Relaxed structures: Y2FeCo3

In Y2FeCo3, every Fe atom was replaced by Al, Mn or Ru. Each began in the structure of Y2FeCo3, and the atoms and the lattice relaxed within its symmetry.

Y2FeCo3 (R-3m), spin-polarized, relaxed in N12 (VASP):
{"group": "R-3m", "cell": {"a": 5.15, "c": 11.667}, "sites": [["Co", "9d", 0, 0.5, 0.5], ["Fe", "3a", 0, 0, 0], ["Y", "6c", 0, 0, 0.3717]]}

Y2FeCo3 (R-3m), spin-polarized, relaxed in MS2 (VASP):
{"group": "R-3m", "cell": {"a": 5.184, "c": 11.867}, "sites": [["Co", "9d", 0, 0.5, 0.5], ["Fe", "3a", 0, 0, 0], ["Y", "6c", 0, 0, 0.3725]]}

Y2AlCo3 (R-3m), relaxed in PBEsol (VASP):
{"group": "R-3m", "cell": {"a": 5.251, "c": 11.573}, "sites": [["Al", "3a", 0, 0, 0], ["Co", "9d", 0, 0.5, 0.5], ["Y", "6c", 0, 0, 0.3722]]}

Y2AlCo3 (R-3m), relaxed in N12 (VASP):
{"group": "R-3m", "cell": {"a": 5.312, "c": 11.45}, "sites": [["Al", "3a", 0, 0, 0], ["Co", "9d", 0, 0.5, 0.5], ["Y", "6c", 0, 0, 0.3694]]}

Y2AlCo3 (R-3m), relaxed in LDA (GPAW):
{"group": "R-3m", "cell": {"a": 5.192, "c": 11.47}, "sites": [["Al", "3a", 0, 0, 0], ["Co", "9d", 0, 0.5, 0.5], ["Y", "6c", 0, 0, 0.3728]]}

Y2AlCo3 (R-3m), relaxed in MS2 (VASP):
{"group": "R-3m", "cell": {"a": 5.315, "c": 11.452}, "sites": [["Al", "3a", 0, 0, 0], ["Co", "9d", 0, 0.5, 0.5], ["Y", "6c", 0, 0, 0.3698]]}

Y2MnCo3 (R-3m), spin-polarized, relaxed in N12 (VASP):
{"group": "R-3m", "cell": {"a": 5.15, "c": 11.651}, "sites": [["Co", "9d", 0, 0.5, 0.5], ["Mn", "3a", 0, 0, 0], ["Y", "6c", 0, 0, 0.3721]]}

Y2MnCo3 (R-3m), spin-polarized, relaxed in LDA (GPAW):
{"group": "R-3m", "cell": {"a": 5.053, "c": 11.54}, "sites": [["Co", "9d", 0, 0.5, 0.5], ["Mn", "3a", 0, 0, 0], ["Y", "6c", 0, 0, 0.3736]]}

Y2MnCo3 (R-3m), spin-polarized, relaxed in MS2 (VASP) (doubtful):
{"group": "R-3m", "cell": {"a": 5.151, "c": 12.268}, "sites": [["Co", "9d", 0, 0.5, 0.5], ["Mn", "3a", 0, 0, 0], ["Y", "6c", 0, 0, 0.3756]]}

Y2RuCo3 (R-3m), spin-polarized, relaxed in PBEsol (VASP):
{"group": "R-3m", "cell": {"a": 5.046, "c": 12.381}, "sites": [["Co", "9d", 0, 0.5, 0.5], ["Ru", "3a", 0, 0, 0], ["Y", "6c", 0, 0, 0.3748]]}

Y2RuCo3 (R-3m), spin-polarized, relaxed in N12 (VASP):
{"group": "R-3m", "cell": {"a": 5.082, "c": 12.313}, "sites": [["Co", "9d", 0, 0.5, 0.5], ["Ru", "3a", 0, 0, 0], ["Y", "6c", 0, 0, 0.374]]}

Y2RuCo3 (R-3m), spin-polarized, relaxed in LDA (GPAW) (doubtful):
{"group": "R-3m", "cell": {"a": 4.993, "c": 12.191}, "sites": [["Co", "9d", 0, 0.5, 0.5], ["Ru", "3a", 0, 0, 0], ["Y", "6c", 0, 0, 0.3751]]}

Y2RuCo3 (R-3m), spin-polarized, relaxed in MS2 (VASP) (doubtful):
{"group": "R-3m", "cell": {"a": 5.196, "c": 12.294}, "sites": [["Co", "9d", 0, 0.5, 0.5], ["Ru", "3a", 0, 0, 0], ["Y", "6c", 0, 0, 0.3718]]}

Y2AlCo3 (R-3m), held on the lattice of Y2FeCo3, relaxed in PBEsol (VASP):
{"group": "R-3m", "cell": {"a": 5.111, "c": 11.779}, "sites": [["Al", "3a", 0, 0, 0], ["Co", "9d", 0, 0.5, 0.5], ["Y", "6c", 0, 0, 0.3752]]}

Y2AlCo3 (R-3m), held on the lattice of Y2FeCo3, relaxed in N12 (VASP):
{"group": "R-3m", "cell": {"a": 5.149, "c": 11.67}, "sites": [["Al", "3a", 0, 0, 0], ["Co", "9d", 0, 0.5, 0.5], ["Y", "6c", 0, 0, 0.3733]]}

Y2AlCo3 (R-3m), held on the lattice of Y2FeCo3, relaxed in LDA (GPAW):
{"group": "R-3m", "cell": {"a": 5.018, "c": 11.614}, "sites": [["Al", "3a", 0, 0, 0], ["Co", "9d", 0, 0.5, 0.5], ["Y", "6c", 0, 0, 0.376]]}

Y2AlCo3 (R-3m), held on the lattice of Y2FeCo3, relaxed in MS2 (VASP):
{"group": "R-3m", "cell": {"a": 5.184, "c": 11.868}, "sites": [["Al", "3a", 0, 0, 0], ["Co", "9d", 0, 0.5, 0.5], ["Y", "6c", 0, 0, 0.3736]]}
